Relaxed crystal structures

Lu2AsS (I41/amd), relaxed in r2SCAN:
{"group": "I4_1/amd", "origin": 2, "cell": {"a": 5.532, "c": 11.043}, "sites": [["Lu", "8e", 0, 0.25, 0.1252], ["As", "4a", 0, 0.75, 0.125], ["S", "4b", 0, 0.25, 0.375]]}

Lu2CS (R-3m), relaxed in r2SCAN:
{"group": "R-3m", "cell": {"a": 3.602, "c": 18.507}, "sites": [["Lu", "6c", 0, 0, 0.2363], ["S", "3a", 0, 0, 0], ["C", "3b", 0, 0, 0.5]]}

Lu2CS (P63/mmc), relaxed in r2SCAN:
{"group": "P6_3/mmc", "cell": {"a": 3.597, "c": 12.486}, "sites": [["Lu", "4f", "1/3", "2/3", 0.103], ["S", "2d", "1/3", "2/3", 0.75], ["C", "2a", 0, 0, 0]]}
